Relaxed structures: P42/mnm CrO2(101) on Pnma Fe3C(010)

1 cell of CrO2(101) on 1 of Fe3C(010), with [010] along [001]; the film is strained by +3.0% and −2.2% in the plane and −0.4% along its normal. The learned potential PET-MAD placed the film on the substrate, for up to three pairs of terminations. DFT then relaxed up to 6 Å on each side of the interface, with the rest of the substrate held and the rest of the film rigid, and the same atoms of each slab alone.

The interface (8 C, 10 Cr, 24 Fe and 20 O atoms), relaxed in r2SCAN+rVV10:
62
Lattice="4.5383 0 0 0 5.1679 0 0 0 38.4" pbc="T T F"
C 1.986 0.647 7.227
Fe 3.009 2.386 7.227
C 0.283 3.231 7.227
Fe 3.798 4.97 7.227
Fe 0.738 1.679 8.457
Fe 1.532 4.263 8.457
Fe 3.007 0.905 9.257
Fe 3.801 3.489 9.257
Fe 0.74 0.198 10.487
C 4.255 1.937 10.487
Fe 1.529 2.782 10.487
C 2.552 4.521 10.487
Fe 3.007 0.905 11.717
Fe 3.801 3.489 11.717
Fe 0.738 1.679 12.517
Fe 1.532 4.263 12.517
C 1.986 0.647 13.747
Fe 3.009 2.386 13.747
C 0.283 3.231 13.747
Fe 3.798 4.97 13.747
Fe 0.741 1.681 14.973
Fe 1.529 4.265 14.973
Fe 3 0.884 15.794
Fe 3.809 3.467 15.794
C 4.284 1.913 16.919
C 2.531 4.498 16.92
Fe 0.721 0.164 17.019
Fe 1.556 2.748 17.013
Fe 2.901 0.933 18.241
Fe 3.92 3.52 18.238
Fe 0.585 1.523 19.041
Fe 1.705 4.101 19.041
O 3.659 0.946 20.084
O 3.171 3.531 20.083
Cr 2.358 2.018 21.054
Cr 4.482 4.603 21.052
O 0.847 2.994 21.55
O 1.453 0.41 21.555
O 3.173 1.825 22.657
O 3.67 4.412 22.659
Cr 2.269 0.302 23.381
Cr 0.031 2.886 23.378
O 0.877 1.334 24.062
O 1.426 3.919 24.062
O 3.148 0.215 25.05
O 3.695 2.801 25.051
Cr 0.018 1.257 25.769
Cr 2.287 3.841 25.769
O 1.391 2.345 26.501
O 0.913 4.929 26.501
O 3.66 1.18 27.456
O 3.183 3.764 27.456
Cr 2.287 2.268 28.188
Cr 0.018 4.852 28.188
O 1.391 0.772 28.921
O 0.913 3.356 28.921
O 3.183 2.192 29.876
O 3.66 4.776 29.876
Cr 2.287 0.696 30.608
Cr 0.018 3.28 30.608
O 0.913 1.784 31.34
O 1.391 4.368 31.34

The strained slab of P42/mnm CrO2(101) alone (10 Cr and 20 O atoms), relaxed in r2SCAN+rVV10:
30
Lattice="4.5383 0 0 0 5.1679 0 0 0 25.6" pbc="T T F"
O 3.599 1.222 7.338
O 3.211 3.8 7.335
Cr 2.433 2.36 8.07
Cr 4.372 4.944 8.069
O 1.378 0.765 8.65
O 0.886 3.347 8.648
O 3.129 2.241 9.712
O 3.678 4.827 9.713
Cr 2.217 0.698 10.39
Cr 0.05 3.282 10.39
O 0.854 1.728 11.102
O 1.413 4.313 11.103
O 3.126 0.617 12.078
O 3.68 3.201 12.079
Cr 4.537 1.659 12.8
Cr 2.268 4.243 12.8
O 0.895 0.163 13.532
O 1.372 2.747 13.532
O 3.642 1.582 14.487
O 3.164 4.166 14.487
Cr 4.537 0.086 15.22
Cr 2.268 2.67 15.22
O 1.372 1.174 15.952
O 0.895 3.758 15.952
O 3.642 0.009 16.907
O 3.164 2.593 16.907
Cr 2.268 1.097 17.639
Cr 4.537 3.681 17.639
O 0.895 2.186 18.372
O 1.372 4.769 18.372

The interface (8 C, 10 Cr, 24 Fe and 20 O atoms), relaxed in r2SCAN+rVV10:
62
Lattice="4.5383 0 0 0 5.1679 0 0 0 38.4" pbc="T T F"
Fe 0.738 1.679 6.829
Fe 1.532 4.263 6.829
C 1.986 0.647 8.059
Fe 3.009 2.386 8.059
C 0.283 3.231 8.059
Fe 3.798 4.97 8.059
Fe 0.738 1.679 9.289
Fe 1.532 4.263 9.289
Fe 3.007 0.905 10.088
Fe 3.801 3.489 10.088
Fe 0.74 0.198 11.319
C 4.255 1.937 11.319
Fe 1.529 2.782 11.319
C 2.552 4.521 11.319
Fe 3.007 0.905 12.549
Fe 3.801 3.489 12.549
Fe 0.738 1.679 13.348
Fe 1.532 4.263 13.348
C 1.99 0.648 14.583
Fe 3.02 2.383 14.582
C 0.279 3.232 14.583
Fe 3.788 4.967 14.582
Fe 0.748 1.688 15.796
Fe 1.52 4.272 15.796
Fe 2.989 0.897 16.604
Fe 3.818 3.481 16.604
C 4.304 1.886 17.686
C 2.503 4.47 17.686
Fe 0.727 0.157 17.9
Fe 1.542 2.741 17.9
Fe 3.045 0.743 19.057
Fe 3.762 3.327 19.057
O 3.627 1.957 20.491
O 3.179 4.541 20.491
Cr 4.525 0.468 21.474
Cr 2.282 3.052 21.474
O 1.428 1.467 22.023
O 0.84 4.051 22.023
O 3.662 0.318 23.059
O 3.146 2.902 23.059
Cr 2.255 1.377 23.803
Cr 0.013 3.961 23.803
O 0.856 2.408 24.489
O 1.411 4.994 24.489
O 3.134 1.283 25.471
O 3.673 3.867 25.471
Cr 0 2.33 26.195
Cr 2.269 4.914 26.195
O 0.895 0.834 26.927
O 1.373 3.418 26.927
O 3.642 2.254 27.882
O 3.164 4.838 27.882
Cr 0 0.758 28.614
Cr 2.269 3.342 28.614
O 1.373 1.846 29.347
O 0.895 4.43 29.347
O 3.642 0.681 30.302
O 3.164 3.265 30.302
Cr 2.269 1.769 31.034
Cr 0 4.353 31.034
O 1.373 0.273 31.766
O 0.895 2.857 31.766

The interface (8 C, 10 Cr, 24 Fe and 20 O atoms), relaxed in r2SCAN+rVV10:
62
Lattice="4.5383 0 0 0 5.1679 0 0 0 38.4" pbc="T T F"
Fe 3.007 0.905 6.984
Fe 3.801 3.489 6.984
Fe 0.738 1.679 7.783
Fe 1.532 4.263 7.783
C 1.986 0.647 9.013
Fe 3.009 2.386 9.013
C 0.283 3.231 9.013
Fe 3.798 4.97 9.013
Fe 0.738 1.679 10.243
Fe 1.532 4.263 10.243
Fe 3.007 0.905 11.043
Fe 3.801 3.489 11.043
Fe 0.74 0.198 12.273
C 4.255 1.937 12.273
Fe 1.529 2.782 12.273
C 2.552 4.521 12.273
Fe 3.007 0.905 13.503
Fe 3.801 3.489 13.503
Fe 0.729 1.68 14.303
Fe 1.54 4.264 14.303
C 1.998 0.648 15.506
C 0.272 3.232 15.507
Fe 3.002 2.417 15.57
Fe 3.806 5.001 15.57
Fe 0.815 1.718 16.738
Fe 1.455 4.302 16.738
Fe 3.028 0.869 17.628
Fe 3.781 3.453 17.628
C 4.359 1.894 18.427
C 2.449 4.478 18.427
Fe 0.732 0.271 18.974
Fe 1.538 2.854 18.975
O 1.445 1.435 20.451
O 0.824 4.019 20.451
Cr 0.01 2.486 21.365
Cr 2.26 5.069 21.365
O 3.723 0.882 21.91
O 3.087 3.468 21.91
O 0.853 2.349 22.965
O 1.416 4.93 22.964
Cr 4.529 0.805 23.692
Cr 2.281 3.389 23.693
O 3.125 1.833 24.375
O 3.685 4.418 24.375
O 0.864 0.714 25.363
O 1.406 3.297 25.363
Cr 2.27 1.758 26.082
Cr 0 4.342 26.082
O 3.165 0.262 26.814
O 3.643 2.846 26.814
O 1.374 1.681 27.77
O 0.896 4.265 27.77
Cr 2.27 0.185 28.502
Cr 0 2.769 28.502
O 3.643 1.274 29.234
O 3.165 3.857 29.234
O 1.374 0.109 30.189
O 0.896 2.693 30.189
Cr 0 1.197 30.921
Cr 2.27 3.781 30.921
O 3.165 2.285 31.654
O 3.643 4.869 31.654

The slab of Pnma Fe3C(010) alone (8 C and 24 Fe atoms), relaxed in r2SCAN+rVV10:
32
Lattice="4.5383 0 0 0 5.1679 0 0 0 25.6" pbc="T T F"
Fe 3.007 0.905 6.895
Fe 3.801 3.489 6.895
Fe 0.738 1.679 7.695
Fe 1.532 4.263 7.695
C 1.986 0.647 8.925
Fe 3.009 2.386 8.925
C 0.283 3.231 8.925
Fe 3.798 4.97 8.925
Fe 0.738 1.679 10.155
Fe 1.532 4.263 10.155
Fe 3.007 0.905 10.955
Fe 3.801 3.489 10.955
Fe 0.74 0.198 12.185
C 4.255 1.937 12.185
Fe 1.529 2.782 12.185
C 2.552 4.521 12.185
Fe 3.007 0.905 13.415
Fe 3.801 3.489 13.415
Fe 0.728 1.682 14.187
Fe 1.542 4.266 14.187
C 1.986 0.66 15.387
C 0.283 3.244 15.387
Fe 3.024 2.403 15.521
Fe 3.784 4.987 15.521
Fe 0.774 1.717 16.616
Fe 1.495 4.302 16.616
Fe 3.004 0.909 17.639
Fe 3.805 3.493 17.639
C 4.409 1.895 18.461
C 2.399 4.479 18.461
Fe 0.695 0.164 18.642
Fe 1.575 2.748 18.642
